Relaxed crystal structures

Sr2PtGe3 (Pmm2), relaxed in r2SCAN:
{"group": "Pmm2", "cell": {"a": 4.249, "b": 4.664, "c": 7.493}, "sites": [["Sr", "1a", 0, 0, 0], ["Sr", "1c", 0.5, 0, 0.4887], ["Pt", "1b", 0, 0.5, 0.3237], ["Ge", "1b", 0, 0.5, 0.6496], ["Ge", "1d", 0.5, 0.5, 0.1691], ["Ge", "1d", 0.5, 0.5, 0.8358]]}

TiVGe (I4/mmm), relaxed in r2SCAN:
{"group": "I4/mmm", "cell": {"a": 3.599, "c": 13.955}, "sites": [["V", "4c", 0, 0.5, 0], ["Ti", "4e", 0, 0, 0.324], ["Ge", "4e", 0, 0, 0.1357]]}

Zr4V4Ge3Si (P4mm), relaxed in r2SCAN:
{"group": "P4mm", "cell": {"a": 3.745, "c": 14.512}, "sites": [["V", "2c", 0.5, 0, 0], ["V", "2c", 0.5, 0, 0.4973], ["Si", "1a", 0, 0, 0.1244], ["Zr", "1b", 0.5, 0.5, 0.1722], ["Zr", "1a", 0, 0, 0.3192], ["Ge", "1b", 0.5, 0.5, 0.3691], ["Ge", "1b", 0.5, 0.5, 0.6257], ["Zr", "1a", 0, 0, 0.6748], ["Zr", "1b", 0.5, 0.5, 0.8222], ["Ge", "1a", 0, 0, 0.8711]]}

Zr4V4Ge3Si (Cmcm), relaxed in r2SCAN:
{"group": "Cmcm", "cell": {"a": 5.294, "b": 14.519, "c": 10.589}, "sites": [["V", "16h", 0.2475, 0.0007, 0.3738], ["Si", "4c", 0, 0.1265, 0.25], ["Ge", "4c", 0, 0.8713, 0.25], ["Ge", "8f", 0, 0.6271, 0.5006], ["Zr", "4c", 0, 0.3213, 0.25], ["Zr", "4c", 0, 0.6755, 0.25], ["Zr", "8f", 0, 0.8239, 0.5018]]}

Zr4V4Ge3Si (Pmmn), relaxed in r2SCAN:
{"group": "Pmmn", "origin": 2, "cell": {"a": 5.249, "b": 10.499, "c": 7.315}, "sites": [["V", "8g", 0.4981, 0.3738, 0.0019], ["Si", "2a", 0.25, 0.25, 0.246], ["Ge", "2b", 0.25, 0.75, 0.248], ["Ge", "4e", 0.25, 0.4995, 0.7525], ["Zr", "2a", 0.25, 0.25, 0.635], ["Zr", "2b", 0.25, 0.75, 0.641], ["Zr", "4e", 0.25, 0.4983, 0.3595]]}

Zr4V4Ge3Si (Pm), relaxed in r2SCAN:
{"group": "Pm", "cell": {"a": 6.839, "b": 3.611, "c": 8.204, "beta": 90.09}, "sites": [["Zr", "1a", 0.04, 0, 0.168], ["Zr", "1a", 0.538, 0, 0.3415], ["Zr", "1b", 0.9469, 0.5, 0.8413], ["Zr", "1b", 0.4381, 0.5, 0.6731], ["V", "1a", 0.1137, 0, 0.5643], ["V", "1a", 0.6095, 0, 0.9493], ["V", "1b", 0.8655, 0.5, 0.4504], ["V", "1b", 0.3635, 0.5, 0.0587], ["Si", "1a", 0.2459, 0, 0.8677], ["Ge", "1a", 0.7434, 0, 0.6462], ["Ge", "1b", 0.7347, 0.5, 0.144], ["Ge", "1b", 0.2348, 0.5, 0.3672]]}
